Relaxed structures from a DFT study of P on Ge's site in Ge (Fd-3m)

They can include metastable forms and reference structures, such as a clean host or a free molecule. Learned potentials proposed many of the starting structures, and made any amorphous part.

A periodic cell (Ge255P, charge +1), relaxed in HSE06:
256
Lattice="-11.372 11.372 11.372 11.372 -11.372 11.372 11.372 11.372 -11.372" pbc="T T T"
Ge 7.108 7.109 -7.108
Ge 12.793 7.105 -7.107
Ge 9.945 9.963 -7.12
Ge 7.119 12.79 -7.12
Ge 8.531 5.688 -5.689
Ge 14.216 5.684 -5.683
Ge 5.688 8.532 -5.688
Ge 11.375 8.538 -5.696
Ge 8.531 11.375 -5.685
Ge 5.694 14.218 -5.695
Ge 7.11 4.265 -4.266
Ge 12.792 4.265 -4.265
Ge 4.267 7.11 -4.267
Ge 9.95 7.115 -4.271
Ge 7.108 9.951 -4.266
Ge 4.27 12.793 -4.27
Ge 8.532 2.844 -2.844
Ge 14.212 2.842 -2.843
Ge 2.835 2.867 -2.835
Ge 5.693 5.692 -2.849
Ge 11.372 5.691 -2.847
Ge 17.057 5.683 -2.84
Ge 2.848 8.535 -2.848
Ge 8.531 8.532 -2.845
Ge 5.688 11.374 -2.844
Ge 2.847 14.215 -2.847
Ge 2.84 19.9 -2.841
Ge 1.402 1.44 -1.402
Ge 7.112 1.421 -1.422
Ge 4.279 4.267 -1.424
Ge 9.952 4.267 -1.424
Ge 15.632 4.265 -1.422
Ge 1.424 7.121 -1.423
Ge 7.11 7.109 -1.422
Ge 12.792 7.108 -1.422
Ge 4.265 9.953 -1.421
Ge 9.95 9.951 -1.421
Ge 1.423 12.795 -1.423
Ge 7.107 12.793 -1.421
Ge 4.264 15.635 -1.422
Ge 1.422 18.474 -1.422
Ge 2.835 0.008 0.024
Ge 8.532 -0.001 0.001
Ge 14.212 0 -0.001
P 0 2.843 0
Ge 5.694 2.843 0
Ge 11.372 2.843 0
Ge 17.05 2.843 0
Ge 2.836 5.678 -0.024
Ge 8.531 5.687 -0.001
Ge 14.212 5.687 0.001
Ge 0 8.536 0
Ge 5.677 8.52 -0.003
Ge 11.372 8.529 0
Ge 2.843 11.375 -0.001
Ge 8.525 11.368 0
Ge 0 14.215 0
Ge 5.686 14.215 0
Ge 2.843 17.055 0.001
Ge 0 19.893 0
Ge 7.11 -1.423 1.422
Ge 12.792 -1.422 1.422
Ge 18.491 -1.409 1.426
Ge -1.402 1.44 1.402
Ge 4.279 1.419 1.423
Ge 9.952 1.42 1.424
Ge 15.632 1.421 1.422
Ge 1.403 4.245 1.402
Ge 7.112 4.265 1.422
Ge 12.792 4.267 1.424
Ge 18.466 4.266 1.424
Ge -1.424 7.121 1.424
Ge 4.252 7.095 1.426
Ge 9.951 7.108 1.422
Ge 7.101 9.944 1.422
Ge 1.422 9.955 1.422
Ge -1.424 12.795 1.424
Ge 4.264 12.795 1.422
Ge 9.948 12.792 1.42
Ge 1.423 15.635 1.424
Ge -1.422 18.475 1.422
Ge 1.424 21.308 1.423
Ge 2.849 -2.85 2.849
Ge 8.53 -2.845 2.845
Ge 14.216 -2.841 2.842
Ge 0.025 0.008 2.835
Ge 5.693 -0.006 2.849
Ge 11.372 -0.004 2.847
Ge 17.057 0.003 2.841
Ge 2.835 2.818 2.835
Ge 8.532 2.842 2.844
Ge 14.212 2.844 2.844
Ge -2.835 2.867 2.835
Ge -0.024 5.678 2.835
Ge 5.686 5.683 2.84
Ge 11.371 5.69 2.847
Ge -2.848 8.536 2.848
Ge 2.84 8.53 2.841
Ge 8.527 8.527 2.841
Ge -0.001 11.375 2.844
Ge 5.684 11.371 2.842
Ge -2.847 14.215 2.847
Ge 2.847 14.215 2.847
Ge 0.001 17.055 2.844
Ge -2.841 19.901 2.84
Ge 7.108 -4.265 4.266
Ge 12.793 -4.264 4.262
Ge 4.267 -1.424 4.267
Ge 9.95 -1.428 4.271
Ge 15.637 -1.421 4.264
Ge 1.424 1.419 4.279
Ge 7.11 1.421 4.266
Ge 12.792 1.421 4.265
Ge -1.424 4.267 4.279
Ge 4.252 4.27 4.252
Ge 9.951 4.265 4.265
Ge 15.634 4.265 4.266
Ge -4.267 7.11 4.267
Ge 1.425 7.095 4.252
Ge 7.106 7.107 4.264
Ge 12.793 7.114 4.271
Ge 4.264 9.95 4.264
Ge 9.95 9.95 4.262
Ge -1.422 9.953 4.266
Ge -4.271 12.793 4.271
Ge 1.422 12.795 4.265
Ge 7.106 12.794 4.262
Ge -1.422 15.636 4.265
Ge 4.271 15.637 4.271
Ge 14.22 -5.68 5.679
Ge 11.374 -2.852 5.695
Ge 5.688 -2.845 5.689
Ge 2.848 -0.006 5.693
Ge 8.53 -0.002 5.689
Ge 14.216 0.001 5.684
Ge 0 2.843 5.694
Ge 5.676 2.84 5.677
Ge 11.372 2.843 5.686
Ge -2.849 5.692 5.693
Ge 2.84 5.684 5.687
Ge 8.527 5.684 5.684
Ge 14.213 5.688 5.688
Ge -5.689 8.531 5.688
Ge -0.003 8.52 5.677
Ge 5.683 8.527 5.684
Ge 11.369 8.538 5.695
Ge -2.845 11.374 5.688
Ge 2.841 11.371 5.684
Ge 8.523 11.367 5.679
Ge -5.695 14.218 5.695
Ge 0 14.215 5.686
Ge 5.695 14.212 5.695
Ge 7.12 -7.103 7.12
Ge 4.265 -4.265 7.108
Ge 9.946 -4.277 7.12
Ge 1.421 -1.422 7.11
Ge 7.108 -1.423 7.109
Ge 12.793 -1.419 7.107
Ge -1.422 1.421 7.112
Ge 4.265 1.422 7.11
Ge 9.95 1.422 7.107
Ge -4.266 4.265 7.11
Ge 1.422 4.265 7.112
Ge 7.1 4.264 7.101
Ge 12.793 4.263 7.107
Ge -7.108 7.108 7.108
Ge -1.422 7.109 7.11
Ge 4.264 7.107 7.107
Ge 9.95 7.105 7.106
Ge 1.422 9.945 7.101
Ge 7.105 9.948 7.105
Ge -4.266 9.951 7.108
Ge -7.12 12.789 7.119
Ge -1.421 12.793 7.107
Ge 4.262 12.794 7.107
Ge 9.948 12.791 7.094
Ge 11.396 -5.694 8.537
Ge 2.844 -2.845 8.531
Ge 8.531 -2.843 8.532
Ge 0.001 0 8.532
Ge 5.688 -0.001 8.531
Ge 11.373 0.002 8.529
Ge -2.844 2.844 8.532
Ge 2.843 2.842 8.532
Ge 8.524 2.843 8.525
Ge -5.689 5.688 8.531
Ge -0.001 5.687 8.532
Ge 5.683 5.684 8.527
Ge 11.37 5.683 8.528
Ge -2.845 8.532 8.531
Ge 2.841 8.527 8.528
Ge 8.523 8.522 8.524
Ge -5.686 11.375 8.531
Ge 0 11.368 8.525
Ge 5.679 11.367 8.524
Ge 11.348 11.38 8.537
Ge 8.537 14.191 8.537
Ge 7.12 -4.277 9.947
Ge 9.948 4.263 9.949
Ge 9.948 9.936 9.948
Ge -7.12 9.963 9.945
Ge 1.42 12.792 9.949
Ge 7.093 12.791 9.949
Ge 9.97 -7.127 9.97
Ge 4.27 -1.427 9.95
Ge 9.95 -1.417 9.951
Ge 1.423 1.42 9.952
Ge 7.107 1.423 9.95
Ge -1.424 4.267 9.952
Ge 4.264 4.265 9.952
Ge -4.271 7.114 9.95
Ge 1.422 7.108 9.952
Ge 7.106 7.105 9.95
Ge 4.262 9.95 9.951
Ge -1.421 9.951 9.95
Ge 8.537 11.38 11.348
Ge 8.537 -5.694 11.396
Ge 5.694 -2.852 11.374
Ge 2.846 -0.004 11.372
Ge 8.528 0.003 11.373
Ge -0.001 2.843 11.372
Ge 5.686 2.843 11.372
Ge -2.848 5.69 11.372
Ge 2.847 5.69 11.372
Ge 8.528 5.683 11.371
Ge -5.695 8.538 11.375
Ge 0 8.529 11.372
Ge 5.695 8.538 11.369
Ge 4.262 -4.263 12.793
Ge 1.421 -1.422 12.793
Ge 7.106 -1.419 12.793
Ge 4.264 1.421 12.793
Ge -4.265 4.265 12.792
Ge 1.423 4.267 12.792
Ge 7.107 4.264 12.794
Ge -7.107 7.105 12.794
Ge -1.422 7.108 12.793
Ge 4.27 7.114 12.794
Ge 5.679 -5.681 14.22
Ge 2.841 -2.841 14.216
Ge -0.002 -0.001 14.212
Ge 5.684 0.002 14.216
Ge -2.844 2.842 14.212
Ge 2.843 2.844 14.212
Ge -5.684 5.684 14.217
Ge 0.001 5.687 14.213
Ge 5.688 5.688 14.213
Ge 4.264 -1.421 15.637
Ge 1.422 1.421 15.632
Ge -1.422 4.265 15.632
Ge 4.265 4.265 15.634
Ge 2.84 0.003 17.057
Ge 0 2.843 17.051
Ge -2.84 5.683 17.058
Ge 1.426 -1.409 18.491
Ge 1.424 4.266 18.465

A periodic cell (Ge255P, charge +1), relaxed in r2SCAN:
256
Lattice="-11.352 11.352 11.352 11.352 -11.352 11.352 11.352 11.352 -11.352" pbc="T T T"
Ge 7.095 7.096 -7.095
Ge 12.771 7.092 -7.094
Ge 9.928 9.944 -7.106
Ge 7.106 12.766 -7.106
Ge 8.515 5.677 -5.678
Ge 14.191 5.674 -5.674
Ge 5.678 8.516 -5.678
Ge 11.355 8.522 -5.684
Ge 8.516 11.354 -5.675
Ge 5.684 14.193 -5.684
Ge 7.097 4.257 -4.258
Ge 12.77 4.257 -4.257
Ge 4.259 7.097 -4.259
Ge 9.932 7.101 -4.263
Ge 7.095 9.933 -4.258
Ge 4.263 12.771 -4.263
Ge 8.516 2.839 -2.838
Ge 14.187 2.837 -2.838
Ge 2.83 2.862 -2.831
Ge 5.682 5.681 -2.843
Ge 11.352 5.68 -2.842
Ge 17.027 5.673 -2.835
Ge 2.843 8.521 -2.843
Ge 8.515 8.516 -2.839
Ge 5.678 11.353 -2.839
Ge 2.842 14.19 -2.842
Ge 2.835 19.865 -2.835
Ge 1.402 1.435 -1.402
Ge 7.099 1.418 -1.419
Ge 4.271 4.259 -1.421
Ge 9.934 4.259 -1.421
Ge 15.604 4.257 -1.419
Ge 1.421 7.109 -1.421
Ge 7.097 7.096 -1.419
Ge 12.77 7.095 -1.419
Ge 4.258 9.936 -1.419
Ge 9.932 9.933 -1.418
Ge 1.42 12.772 -1.421
Ge 7.094 12.771 -1.418
Ge 4.257 15.608 -1.419
Ge 1.419 18.442 -1.419
Ge 2.831 0.007 0.024
Ge 8.516 -0.001 0.001
Ge 14.187 -0.001 -0.001
P 0 2.838 0
Ge 5.683 2.838 0
Ge 11.352 2.838 0
Ge 17.02 2.838 0
Ge 2.831 5.669 -0.024
Ge 8.516 5.677 -0.001
Ge 14.187 5.676 0.001
Ge 0 8.521 0
Ge 5.667 8.505 -0.003
Ge 11.351 8.514 0
Ge 8.509 11.348 0
Ge 2.838 11.354 -0.001
Ge 0 14.19 0
Ge 5.675 14.19 0
Ge 2.838 17.025 0.001
Ge 0 19.858 0
Ge 7.097 -1.42 1.419
Ge 12.77 -1.419 1.419
Ge 18.458 -1.407 1.424
Ge -1.403 1.435 1.403
Ge 4.271 1.416 1.421
Ge 9.934 1.417 1.421
Ge 15.604 1.418 1.42
Ge 1.402 4.24 1.403
Ge 7.099 4.257 1.419
Ge 12.769 4.259 1.421
Ge 18.432 4.259 1.422
Ge -1.422 7.109 1.421
Ge 4.245 7.083 1.424
Ge 9.933 7.095 1.419
Ge 1.419 9.938 1.42
Ge 7.088 9.927 1.419
Ge -1.421 12.772 1.421
Ge 4.257 12.772 1.419
Ge 9.93 12.769 1.418
Ge 1.42 15.607 1.421
Ge -1.42 18.442 1.42
Ge 1.421 21.271 1.421
Ge 2.843 -2.845 2.844
Ge 8.515 -2.84 2.84
Ge 14.191 -2.836 2.837
Ge 0.024 0.007 2.831
Ge 5.683 -0.006 2.844
Ge 11.352 -0.004 2.842
Ge 17.027 0.002 2.836
Ge 2.831 2.814 2.831
Ge 8.516 2.837 2.839
Ge 14.187 2.839 2.839
Ge -2.831 2.862 2.831
Ge -0.024 5.669 2.831
Ge 5.676 5.673 2.836
Ge 11.351 5.68 2.842
Ge -2.844 8.521 2.844
Ge 2.835 8.515 2.836
Ge 8.512 8.512 2.837
Ge -0.001 11.355 2.839
Ge 5.673 11.35 2.837
Ge -2.843 14.19 2.842
Ge 2.842 14.19 2.842
Ge 0.001 17.025 2.839
Ge -2.836 19.865 2.836
Ge 4.245 4.261 4.246
Ge 1.423 7.083 4.246
Ge 7.095 -4.258 4.258
Ge 12.771 -4.256 4.255
Ge 4.259 -1.421 4.259
Ge 9.932 -1.425 4.263
Ge 15.609 -1.419 4.257
Ge 1.421 1.416 4.271
Ge 7.097 1.419 4.258
Ge 12.77 1.419 4.258
Ge -1.422 4.259 4.271
Ge 9.933 4.257 4.257
Ge 15.606 4.257 4.258
Ge -4.26 7.097 4.259
Ge 7.094 7.094 4.257
Ge 12.771 7.101 4.263
Ge -1.419 9.936 4.258
Ge 4.256 9.932 4.257
Ge 9.932 9.932 4.254
Ge -4.264 12.771 4.263
Ge 1.419 12.772 4.258
Ge 7.093 12.771 4.255
Ge -1.42 15.608 4.257
Ge 4.263 15.609 4.263
Ge 14.195 -5.671 5.669
Ge 5.678 -2.84 5.679
Ge 11.355 -2.847 5.685
Ge 2.843 -0.006 5.683
Ge 8.515 -0.002 5.678
Ge 14.191 0.001 5.674
Ge 0 2.838 5.684
Ge 5.667 2.835 5.668
Ge 11.351 2.838 5.676
Ge -2.844 5.681 5.683
Ge 2.835 5.673 5.677
Ge 8.512 5.674 5.674
Ge 14.188 5.677 5.678
Ge -5.679 8.516 5.678
Ge -0.003 8.505 5.668
Ge 5.673 8.512 5.674
Ge 11.348 8.522 5.685
Ge 8.508 11.346 5.669
Ge -2.84 11.354 5.678
Ge 2.836 11.35 5.674
Ge -5.685 14.193 5.685
Ge 0 14.19 5.676
Ge 5.684 14.187 5.685
Ge 7.106 -7.091 7.107
Ge 4.258 -4.258 7.096
Ge 9.928 -4.269 7.107
Ge 1.419 -1.42 7.098
Ge 7.095 -1.42 7.096
Ge 12.771 -1.416 7.094
Ge -1.42 1.419 7.1
Ge 4.258 1.419 7.098
Ge 9.932 1.42 7.095
Ge -4.259 4.257 7.098
Ge 1.419 4.257 7.1
Ge 7.088 4.257 7.089
Ge 12.771 4.256 7.095
Ge -7.096 7.096 7.096
Ge -1.42 7.096 7.098
Ge 4.256 7.094 7.094
Ge 9.932 7.092 7.094
Ge -4.258 9.933 7.096
Ge 1.419 9.927 7.089
Ge 7.092 9.931 7.093
Ge -7.107 12.766 7.107
Ge -1.418 12.771 7.095
Ge 4.254 12.771 7.094
Ge 9.93 12.768 7.081
Ge 11.375 -5.683 8.521
Ge 2.839 -2.84 8.516
Ge 8.516 -2.837 8.517
Ge 0.001 -0.001 8.517
Ge 5.678 -0.002 8.516
Ge 11.353 0.002 8.514
Ge -2.839 2.839 8.517
Ge 2.838 2.837 8.517
Ge 8.509 2.837 8.51
Ge -5.679 5.677 8.516
Ge -0.002 5.676 8.517
Ge 5.673 5.674 8.513
Ge 11.35 5.673 8.514
Ge -2.84 8.516 8.516
Ge 2.836 8.512 8.513
Ge 8.508 8.507 8.509
Ge -0.001 11.348 8.51
Ge 5.669 11.346 8.509
Ge -5.676 11.354 8.517
Ge 11.328 11.359 8.521
Ge 8.521 14.166 8.521
Ge 9.949 -7.112 9.95
Ge 7.106 -4.269 9.929
Ge 4.263 -1.425 9.933
Ge 9.932 -1.415 9.933
Ge 1.42 1.417 9.935
Ge 7.094 1.42 9.933
Ge -1.422 4.259 9.935
Ge 4.257 4.257 9.934
Ge 9.931 4.255 9.931
Ge -4.264 7.101 9.933
Ge 1.419 7.095 9.934
Ge 7.093 7.092 9.933
Ge -7.107 9.944 9.928
Ge -1.419 9.933 9.933
Ge 4.254 9.932 9.933
Ge 9.93 9.919 9.931
Ge 1.417 12.769 9.931
Ge 7.08 12.768 9.931
Ge 5.684 8.522 11.349
Ge 8.521 11.359 11.328
Ge 8.521 -5.683 11.376
Ge 5.684 -2.847 11.355
Ge 2.842 -0.004 11.352
Ge 8.513 0.002 11.353
Ge -0.001 2.838 11.352
Ge 5.675 2.838 11.352
Ge -2.843 5.68 11.353
Ge 2.842 5.68 11.352
Ge 8.513 5.673 11.351
Ge -5.685 8.522 11.355
Ge 0 8.514 11.352
Ge 4.254 -4.256 12.771
Ge 1.419 -1.419 12.77
Ge 7.093 -1.416 12.771
Ge 4.257 1.419 12.77
Ge -4.258 4.257 12.77
Ge 1.42 4.259 12.77
Ge 7.094 4.256 12.771
Ge -7.094 7.092 12.771
Ge -1.42 7.095 12.77
Ge 4.263 7.101 12.771
Ge 5.669 -5.671 14.196
Ge 2.836 -2.836 14.192
Ge -0.002 -0.001 14.187
Ge 5.673 0.002 14.192
Ge -2.839 2.837 14.188
Ge 2.838 2.839 14.187
Ge -5.674 5.674 14.192
Ge 0.001 5.676 14.188
Ge 5.678 5.677 14.188
Ge 4.256 -1.419 15.61
Ge 1.419 1.418 15.604
Ge -1.42 4.257 15.604
Ge 4.258 4.257 15.606
Ge 2.835 0.002 17.027
Ge 0 2.838 17.021
Ge -2.836 5.673 17.027
Ge 1.421 4.259 18.433
Ge 1.423 -1.408 18.459
